Relaxed structures: BaGa2Ge2

Films of BaGa2Ge2 were cut with (11-20) or (10-11) faces. Each has the bulk's composition, and bare surfaces. Indices refer to the conventional cell of the ordered crystal (P-3m1). The in-plane lattice was held at the bulk's, and all atoms relaxed.

BaGa2Ge2 (P-3m1), relaxed in LDA (SIESTA):
{"group": "P-3m1", "cell": {"a": 4.274, "c": 7.521}, "sites": [["Ba", "1a", 0, 0, 0], ["Ga", "2d", "1/3", "2/3", 0.3653], ["Ge", "2d", "1/3", "2/3", 0.7187]]}

The (11-20) surface of BaGa2Ge2 (P-3m1), 10.8 Å film, relaxed in r2SCAN (VASP):
25
Lattice="7.7567 0 0 0 7.4465 0 0 0 21.6061" pbc="T T F"
Ba 0 3.723 6.326
Ge 2.298 1.26 6.363
Ge 5.459 6.186 6.363
Ga 4.711 1.109 6.798
Ga 3.046 6.337 6.798
Ba 0 0 8.505
Ga 2.851 2.394 8.637
Ge 5.594 2.576 8.644
Ge 2.163 4.87 8.644
Ga 4.905 5.053 8.637
Ge 2.247 1.197 10.803
Ga 4.897 1.296 10.803
Ba 0 3.723 10.803
Ga 2.859 6.15 10.803
Ge 5.509 6.249 10.803
Ga 2.851 2.394 12.969
Ge 5.594 2.576 12.962
Ge 2.163 4.87 12.962
Ga 4.905 5.053 12.969
Ba 0 0 13.101
Ga 4.711 1.109 14.808
Ga 3.046 6.337 14.808
Ge 2.298 1.26 15.243
Ge 5.459 6.186 15.243
Ba 0 3.723 15.28

The (11-20) surface of BaGa2Ge2 (P-3m1), 10.8 Å film, relaxed in PBEsol (GPAW):
25
Lattice="7.6434 0 0 0 7.4531 0 0 0 21.6061" pbc="T T F"
Ge 2.224 1.256 6.338
Ge 5.42 6.197 6.338
Ba 0 3.727 6.363
Ga 4.663 1.117 6.781
Ga 2.98 6.336 6.781
Ba 0 0 8.514
Ga 2.798 2.372 8.625
Ge 5.529 2.591 8.645
Ge 2.114 4.862 8.645
Ga 4.845 5.081 8.625
Ge 2.176 1.187 10.803
Ga 4.829 1.305 10.803
Ba 0 3.727 10.803
Ga 2.815 6.148 10.803
Ge 5.468 6.266 10.803
Ga 2.798 2.372 12.981
Ge 5.529 2.591 12.961
Ge 2.114 4.862 12.961
Ga 4.845 5.081 12.981
Ba 0 0 13.092
Ga 4.663 1.117 14.825
Ga 2.98 6.336 14.825
Ba 0 3.727 15.243
Ge 2.224 1.256 15.268
Ge 5.42 6.197 15.268

The (11-20) surface of BaGa2Ge2 (P-3m1), 10.8 Å film, relaxed in LDA (SIESTA):
25
Lattice="7.5219 0 0 0 7.4017 0 0 0 21.6061" pbc="T T F"
Ge 2.175 1.24 6.371
Ba 0 3.701 6.419
Ge 5.347 6.162 6.371
Ga 4.594 1.117 6.806
Ga 2.928 6.285 6.806
Ba 0 0 8.535
Ga 2.732 2.353 8.64
Ga 4.79 5.049 8.64
Ge 5.442 2.57 8.664
Ge 2.08 4.831 8.664
Ge 2.135 1.178 10.803
Ga 4.771 1.297 10.803
Ba 0 3.701 10.803
Ga 2.751 6.105 10.803
Ge 5.387 6.224 10.803
Ge 5.442 2.57 12.942
Ge 2.08 4.831 12.942
Ga 2.732 2.353 12.966
Ga 4.79 5.049 12.966
Ba 0 0 13.071
Ga 4.594 1.117 14.8
Ga 2.928 6.285 14.8
Ge 2.175 1.24 15.235
Ba 0 3.701 15.187
Ge 5.347 6.162 15.235

The (10-11) surface of BaGa2Ge2 (P-3m1), 10.0 Å film, relaxed in LDA (SIESTA):
15
Lattice="4.2734 0 0 -2.1367 8.3835 0 0 0 21.7014" pbc="T T F"
Ga 0 6.219 7.101
Ge 2.137 7.448 7.345
Ba 2.137 1.389 7.455
Ge 0 3.865 7.613
Ga 2.137 4.927 8.646
Ga 2.137 7.998 9.851
Ge 2.137 0.769 10.627
Ba 0 3.22 10.851
Ge 2.137 5.671 11.074
Ga 0 6.825 11.85
Ga 2.137 1.513 13.056
Ge 0 2.575 14.088
Ba 2.137 5.051 14.246
Ge 0 7.375 14.356
Ga 0 0.221 14.601
